Relaxed crystal structures

Ba3Ni2F14 (C2/m), relaxed in r2SCAN+U:
{"group": "C2/m", "cell": {"a": 6.234, "b": 7.154, "c": 12.325, "beta": 95.67}, "sites": [["Ba", "2a", 0, 0, 0], ["Ba", "4i", 0.2393, 0, 0.3884], ["Ni", "4i", 0.6309, 0, 0.1947], ["F", "4i", 0.3459, 0, 0.1712], ["F", "4i", 0.9166, 0, 0.2184], ["F", "8j", 0.612, 0.1687, 0.2984], ["F", "8j", 0.6527, 0.1718, 0.0922], ["F", "4h", 0, 0.2353, 0.5]]}

KBaNiF7 (Cc), no spin, relaxed in r2SCAN+U:
{"group": "Cc", "cell": {"a": 7.015, "b": 6.98, "c": 12.99, "beta": 112.08}, "sites": [["K", "4a", 0.303, -0.0528, 0.327], ["Ba", "4a", 0.6779, -0.0567, 0.1396], ["Ni", "4a", -0.0061, -0.0072, -0.0203], ["F", "4a", 0.9791, 0.6778, 0.2226], ["F", "4a", 0.0295, 0.0719, 0.1181], ["F", "4a", 0.9547, 0.9174, 0.8417], ["F", "4a", 0.9517, 0.757, 0.0149], ["F", "4a", 0.0356, 0.2298, 0.9461], ["F", "4a", 0.7289, 0.0464, 0.9389], ["F", "4a", 0.2594, 0.9362, 0.0231]]}

SrF2 (Fm-3m), relaxed in r2SCAN+U:
{"group": "Fm-3m", "cell": {"a": 5.791}, "sites": [["Sr", "4a", 0, 0, 0], ["F", "8c", 0.25, 0.25, 0.25]]}

Pb3NiF4 (P-43m), relaxed in r2SCAN+U:
{"group": "P-43m", "cell": {"a": 5.278}, "sites": [["Ni", "1a", 0, 0, 0], ["Pb", "3d", 0.5, 0, 0], ["F", "4e", 0.3075, 0.3075, 0.3075]]}

LaNiF7 (P21), relaxed in r2SCAN+U:
{"group": "P2_1", "cell": {"a": 6.134, "b": 5.202, "c": 8.083, "beta": 100.71}, "sites": [["La", "2a", 0.1724, 0.25, 0.1857], ["Ni", "2a", 0.3008, 0.239, 0.7161], ["F", "2a", 0.3562, 0.2143, 0.9395], ["F", "2a", 0.251, 0.2576, 0.4938], ["F", "2a", 0.4724, 0.5165, 0.7302], ["F", "2a", 0.1339, 0.9594, 0.7043], ["F", "2a", 0.0615, 0.4297, 0.7158], ["F", "2a", 0.5358, 0.0486, 0.7066], ["F", "2a", 0.1002, 0.6475, 0.0439]]}

NaBaNiF7 (P-1), no spin, relaxed in r2SCAN+U:
{"group": "P-1", "cell": {"a": 5.618, "b": 10.107, "c": 8.153, "alpha": 45.14, "beta": 88.67, "gamma": 92.08}, "sites": [["Ba", "2i", 0.5035, 0.8863, 0.3698], ["Na", "2i", 0.0303, 0.231, 0.2], ["Ni", "1a", 0, 0, 0], ["Ni", "1e", 0.5, 0.5, 0], ["F", "2i", 0.7611, 0.01, 0.4898], ["F", "2i", 1.0239, 0.8383, 0.3048], ["F", "2i", 0.8626, 0.1494, 0.0113], ["F", "2i", 0.7125, -0.1057, 1.0477], ["F", "2i", 0.2903, 0.4062, 0.2329], ["F", "2i", 0.4551, 0.2885, 0.073], ["F", "2i", 0.2609, 0.5906, 0.8133]]}

Rb2NiF6 (Fm-3m), relaxed in r2SCAN+U:
{"group": "Fm-3m", "cell": {"a": 8.405}, "sites": [["Rb", "8c", 0.25, 0.25, 0.25], ["Ni", "4a", 0, 0, 0], ["F", "24e", 0.2118, 0, 0]]}

RbBaNiF7 (Cc), relaxed in r2SCAN+U:
{"group": "Cc", "cell": {"a": 7.084, "b": 7.063, "c": 13.36, "beta": 112.2}, "sites": [["Rb", "4a", 0.303, 0.944, 0.327], ["Ba", "4a", 0.6762, 0.954, 0.1386], ["Ni", "4a", 0.9905, 1.0088, 0.9854], ["F", "4a", 0.9812, 0.6846, 0.22], ["F", "4a", 0.0266, 0.0882, 0.1203], ["F", "4a", 0.9452, 0.9364, 0.8503], ["F", "4a", 0.9488, 0.7762, 0.0203], ["F", "4a", 0.0332, 0.2432, 0.953], ["F", "4a", 0.7282, 0.062, 0.9474], ["F", "4a", 0.2536, 0.9522, 0.0269]]}

Pb2NiF6 (I4/mmm), relaxed in r2SCAN+U:
{"group": "I4/mmm", "cell": {"a": 3.941, "c": 15.703}, "sites": [["Pb", "4e", 0, 0, 0.3464], ["Ni", "2a", 0, 0, 0], ["F", "4c", 0, 0.5, 0], ["F", "4e", 0, 0, 0.1261], ["F", "4d", 0, 0.5, 0.25]]}
